Relaxed surfaces of Ra2Pb (Pnma)

Miller indices refer to the conventional cell with roughly a = 8.9 Å, b = 5.9 Å, c = 11.0 Å. A slab's termination, or an adsorbate's site, needn't be the most stable one. Unless it was free, the lattice is the bulk crystal's, which may come from another functional.

A (100) slab (8 Pb and 16 Ra atoms), relaxed in r2SCAN with the first 14 atoms held:
24
Lattice="5.8649 0 0 0 11.0762 0 0 0 34.7875" pbc="T T F"
Ra 4.399 3.616 12.577
Ra 1.466 7.46 12.976
Ra 1.466 0.866 14.141
Pb 1.466 4.374 15.073
Pb 4.399 9.913 15.097
Ra 4.399 6.404 16.029
Ra 4.399 1.922 17.195
Ra 1.466 9.154 17.593
Ra 1.466 4.672 18.758
Pb 1.466 1.164 19.691
Pb 4.399 6.702 19.714
Ra 4.399 10.211 20.647
Ra 4.399 3.616 21.812
Ra 1.466 7.46 22.21
Ra 4.399 2.632 8.533
Ra 1.466 5.829 8.937
Pb 1.466 1.665 10.411
Pb 4.399 6.594 10.623
Ra 4.399 10.219 11.043
Ra 1.466 0.857 23.744
Pb 1.466 4.482 24.164
Pb 4.399 9.412 24.377
Ra 4.399 5.247 25.851
Ra 1.466 8.444 26.254

A (100) slab (8 Pb and 16 Ra atoms), relaxed in r2SCAN:
24
Lattice="5.8649 0 0 0 11.0762 0 0 0 33.9912" pbc="T T F"
Ra 1.466 7.626 8.357
Ra 1.466 1.034 8.755
Pb 4.399 9.757 9.756
Pb 1.466 4.288 10.239
Ra 4.399 6.181 11.063
Ra 4.399 1.844 11.991
Ra 1.466 9.099 12.573
Ra 1.466 4.594 13.869
Pb 1.466 1.065 14.632
Pb 4.399 6.72 14.752
Ra 4.399 10.22 15.652
Ra 4.399 3.596 16.821
Ra 1.466 7.481 17.17
Ra 1.466 0.856 18.339
Pb 1.466 4.357 19.239
Pb 4.399 10.011 19.359
Ra 4.399 6.482 20.122
Ra 4.399 1.977 21.418
Ra 1.466 9.233 22
Ra 1.466 4.895 22.928
Pb 4.399 6.788 23.752
Pb 1.466 1.319 24.235
Ra 4.399 10.042 25.236
Ra 4.399 3.45 25.634

A (102) slab (12 Pb and 24 Ra atoms), relaxed in r2SCAN:
36
Lattice="5.8649 0 0 0 21.536 0 0 0 30.2496" pbc="T T F"
Ra 1.466 19.207 8.095
Ra 4.399 1.176 8.754
Ra 4.399 10.314 8.904
Ra 4.399 5.842 9.543
Pb 1.466 8.251 10.145
Pb 4.399 19.217 10.11
Pb 1.466 2.618 10.406
Pb 4.399 13.343 10.876
Ra 1.466 15.649 11.013
Ra 1.466 11.501 11.929
Ra 1.466 20.736 12.2
Ra 1.466 5.608 12.669
Ra 4.399 2.358 12.773
Ra 4.399 8.811 13.38
Ra 4.399 17.885 13.596
Ra 4.399 13.59 14.412
Pb 4.399 5.388 14.829
Pb 1.466 16.141 14.967
Pb 4.399 21.234 15.282
Pb 1.466 10.451 15.421
Ra 1.466 2.249 15.838
Ra 1.466 19.49 16.653
Ra 1.466 7.028 16.87
Ra 1.466 13.481 17.477
Ra 4.399 10.231 17.581
Ra 4.399 16.639 18.049
Ra 4.399 4.339 18.32
Ra 4.399 0.191 19.237
Pb 1.466 2.496 19.373
Pb 4.399 13.221 19.844
Pb 4.399 7.588 20.105
Pb 1.466 18.158 20.139
Ra 1.466 9.997 20.707
Ra 1.466 5.526 21.346
Ra 1.466 14.663 21.496
Ra 4.399 18.168 22.155

A (010) slab (8 Pb and 16 Ra atoms), relaxed in r2SCAN with the first 12 atoms held:
24
Lattice="9.2347 0 0 0 11.0762 0 0 0 24.7173" pbc="T T F"
Ra 3.253 0.866 10.892
Pb 6.938 1.164 10.892
Pb 2.32 4.374 10.892
Ra 7.87 4.672 10.892
Ra 4.418 7.46 10.892
Ra 9.036 9.154 10.892
Ra 0.199 1.922 13.825
Ra 4.816 3.616 13.825
Ra 1.365 6.404 13.825
Pb 6.914 6.702 13.825
Pb 2.297 9.913 13.825
Ra 5.982 10.211 13.825
Ra 1.156 6.743 7.524
Ra 5.774 9.872 7.524
Pb 6.843 6.594 8.162
Pb 2.225 10.02 8.162
Ra 0.255 1.944 8.294
Ra 4.872 3.594 8.294
Ra 4.363 7.482 16.423
Ra 8.98 9.132 16.423
Pb 7.009 1.056 16.555
Pb 2.392 4.482 16.555
Ra 3.461 1.205 17.193
Ra 8.078 4.333 17.193

A (101) slab (8 Pb and 16 Ra atoms), relaxed in r2SCAN:
24
Lattice="5.8649 0 0 0 14.4209 0 0 0 29.1182" pbc="T T F"
Ra 1.466 13.042 8.103
Ra 1.466 4.552 8.43
Pb 4.399 6.534 8.795
Ra 1.466 8.661 9.745
Ra 4.399 1.591 9.922
Pb 4.399 12.271 10.008
Pb 1.466 2.38 11.918
Ra 4.399 5.556 12.129
Ra 1.466 13.015 12.483
Ra 4.399 9.888 12.852
Pb 1.466 7.846 13.595
Ra 4.399 1.385 14.137
Ra 1.466 4.528 14.981
Pb 4.399 12.489 15.523
Ra 1.466 10.446 16.267
Ra 4.399 7.32 16.635
Ra 1.466 0.358 16.989
Pb 4.399 3.533 17.2
Pb 1.466 8.063 19.11
Ra 1.466 4.323 19.196
Ra 4.399 11.673 19.373
Pb 1.466 13.8 20.323
Ra 4.399 1.361 20.688
Ra 4.399 7.293 21.015

A (011) slab (12 Pb and 24 Ra atoms), relaxed in r2SCAN:
36
Lattice="9.2347 0 0 0 12.5331 0 0 0 30.6767" pbc="T T F"
Ra 5.358 5.105 8.338
Ra 8.494 11.372 8.338
Ra 3.005 1.574 9.124
Ra 1.612 7.841 9.124
Pb 6.659 1.769 9.616
Pb 7.193 8.036 9.616
Pb 2.647 4.76 10.848
Pb 1.97 11.026 10.848
Ra 8.27 4.787 10.97
Ra 5.582 11.053 10.97
Ra 9.197 0.997 12.499
Ra 4.655 7.263 12.499
Ra 4.835 2.555 13.052
Ra 9.017 8.822 13.052
Ra 1.484 5.01 14.409
Ra 3.134 11.277 14.409
Pb 7.061 5.206 14.562
Pb 6.791 11.473 14.562
Pb 2.174 1.838 16.115
Pb 2.443 8.104 16.115
Ra 7.751 2.034 16.267
Ra 6.101 8.3 16.267
Ra 4.4 4.489 17.625
Ra 0.217 10.755 17.625
Ra 0.038 6.047 18.178
Ra 4.58 12.314 18.178
Ra 0.965 2.257 19.707
Ra 3.652 8.524 19.707
Pb 6.588 2.285 19.829
Pb 7.264 8.551 19.829
Pb 2.576 5.275 21.061
Pb 2.041 11.541 21.061
Ra 6.23 5.47 21.553
Ra 7.622 11.737 21.553
Ra 3.877 1.939 22.339
Ra 0.74 8.205 22.339

A (201) slab (12 Pb and 24 Ra atoms), relaxed in r2SCAN with the first 16 atoms held:
36
Lattice="5.8649 0 0 0 24.0002 0 0 0 29.6229" pbc="T T F"
Ra 1.466 18.963 12.125
Pb 1.466 12.181 12.222
Pb 4.399 22.042 13.139
Ra 4.399 15.261 13.236
Ra 4.399 1.698 13.888
Ra 4.399 10.676 13.885
Ra 1.466 4.838 14.273
Pb 4.399 7.079 14.375
Pb 1.466 16.922 15.248
Ra 4.399 19.162 15.35
Ra 1.466 13.324 15.738
Ra 1.466 22.303 15.735
Ra 1.466 8.739 16.387
Pb 1.466 1.958 16.484
Pb 4.399 11.819 17.401
Ra 4.399 5.038 17.498
Pb 1.466 22.825 8.312
Ra 4.399 1.178 8.744
Ra 4.399 20.741 9.095
Ra 1.466 15.453 9.489
Ra 4.399 11.839 9.953
Pb 4.399 17.257 10.389
Ra 4.399 5.242 10.827
Pb 1.466 3.196 11.001
Ra 1.466 23.571 11.675
Ra 1.466 8.381 11.838
Ra 4.399 15.619 17.785
Ra 4.399 0.429 17.948
Pb 4.399 20.804 18.622
Ra 1.466 18.759 18.796
Pb 1.466 6.743 19.234
Ra 1.466 12.162 19.67
Ra 4.399 8.548 20.133
Ra 1.466 3.259 20.528
Ra 1.466 22.822 20.879
Pb 4.399 1.175 21.311

A (112) slab (12 Pb and 24 Ra atoms), relaxed in r2SCAN with the first 12 atoms held:
36
Lattice="10.9396 0 0 -4.6512 14.8568 0 0 0 25.4513" pbc="T T F"
Pb 0.399 0.043 11.651
Ra -1.119 6.907 11.834
Pb 7.441 4.086 11.945
Ra 3.762 2.763 12.288
Ra 1.773 10.049 12.447
Ra 5.923 11.395 12.526
Ra -1.141 13.36 12.925
Ra 3.009 14.707 13.004
Ra 5.67 7.136 13.164
Pb 1.991 5.813 13.506
Ra -0.388 2.992 13.617
Pb -1.906 9.856 13.8
Ra 1.904 10.093 7.861
Pb -0.436 7.428 8.446
Pb 3.691 3.311 8.563
Ra 6.882 6.257 8.594
Ra -1.776 14.771 8.704
Ra 4.791 13.026 9.003
Ra 6.756 1.79 9.171
Ra 0.085 3.488 9.24
Ra -2.171 10.344 9.642
Pb 5.074 9.371 9.686
Ra 2.824 6.488 9.893
Pb 1.247 13.068 10.056
Pb 3.535 11.687 15.395
Ra 6.609 3.411 15.558
Pb 4.358 0.528 15.765
Ra -3.987 14.411 15.809
Ra -1.592 6.411 16.211
Ra 2.677 8.109 16.28
Ra -0.009 11.73 16.448
Ra 6.557 9.985 16.747
Ra 2.551 3.642 16.857
Pb 5.741 6.587 16.889
Pb 9.868 2.47 17.005
Ra 2.878 14.663 17.59

A (210) slab (12 Pb and 24 Ra atoms), relaxed in r2SCAN with the first 12 atoms held:
36
Lattice="11.0762 0 0 0 14.9287 0 0 0 24.9712" pbc="T T F"
Pb 1.164 4.877 11.588
Pb 4.374 12.341 11.588
Ra 1.922 1.029 11.735
Ra 3.616 8.493 11.735
Ra 4.672 4.3 12.32
Ra 0.866 11.765 12.32
Ra 6.404 0.308 12.651
Ra 10.211 7.772 12.651
Ra 9.154 3.579 13.236
Ra 7.46 11.044 13.236
Pb 6.702 7.196 13.383
Pb 9.913 14.66 13.383
Ra 3.661 3.998 8.247
Ra 1.877 11.462 8.247
Pb 1.32 0.277 8.258
Pb 4.218 7.742 8.258
Ra 0.748 7.233 8.613
Ra 4.79 14.698 8.613
Ra 10.188 3.055 8.828
Ra 6.426 10.52 8.828
Ra 7.318 6.475 9.698
Ra 9.297 13.939 9.698
Pb 6.723 2.621 9.793
Pb 9.892 10.085 9.793
Pb 4.354 1.987 15.178
Pb 1.185 9.451 15.178
Ra 1.78 5.597 15.273
Ra 3.758 13.062 15.273
Ra 0.888 1.553 16.144
Ra 4.65 9.017 16.144
Ra 6.286 4.839 16.358
Ra 10.328 12.304 16.358
Ra 7.415 0.611 16.725
Pb 9.756 4.331 16.713
Ra 9.199 8.075 16.725
Pb 6.858 11.795 16.713
